Relaxed structures: P63/mmc C(0001) on R-3m Bi3Se4(0001)

3 cells of C(0001) on 1 of Bi3Se4(0001), with [01-10] along [1-210]; the film is strained by +1.7% and +1.7% in the plane and +0.3% along its normal. The learned potential PET-MAD placed the film on the substrate, for up to three pairs of terminations. DFT then relaxed up to 6 Å on each side of the interface, with the rest of the substrate held and the rest of the film rigid, and the same atoms of each slab alone.

The slab of R-3m Bi3Se4(0001) alone (Bi3Se4), relaxed in r2SCAN+rVV10:
7
Lattice="4.327 0 0 -2.1635 3.7473 0 0 0 23.04" pbc="T T F"
Se 4.325 0.002 6.511
Bi 0.001 2.499 7.904
Se 2.163 1.25 9.889
Bi 0 0 11.52
Se 0.067 2.459 13.131
Bi 2.146 1.258 15.081
Se -2.092 3.705 16.467

The strained slab of P63/mmc C(0001) alone (C24), relaxed in r2SCAN+rVV10:
24
Lattice="4.327 0 0 -2.1635 3.7473 0 0 0 24" pbc="T T F"
C 1.62 0.026 6.779
C 3.061 0.023 6.779
C -0.543 1.275 6.779
C 0.897 1.272 6.779
C -1.266 2.521 6.779
C 1.62 2.524 6.779
C 0.201 0.058 10.262
C 3.087 0.061 10.262
C 0.923 1.31 10.261
C 2.364 1.307 10.262
C -1.24 2.559 10.262
C 0.201 2.556 10.262
C 1.66 0.043 13.749
C 3.103 0.043 13.749
C -0.503 1.292 13.749
C 0.939 1.292 13.749
C -1.224 2.541 13.749
C 1.66 2.541 13.749
C 0.187 0.034 17.269
C 3.072 0.034 17.268
C 0.908 1.283 17.268
C 2.35 1.283 17.269
C -1.255 2.532 17.268
C 0.187 2.532 17.269
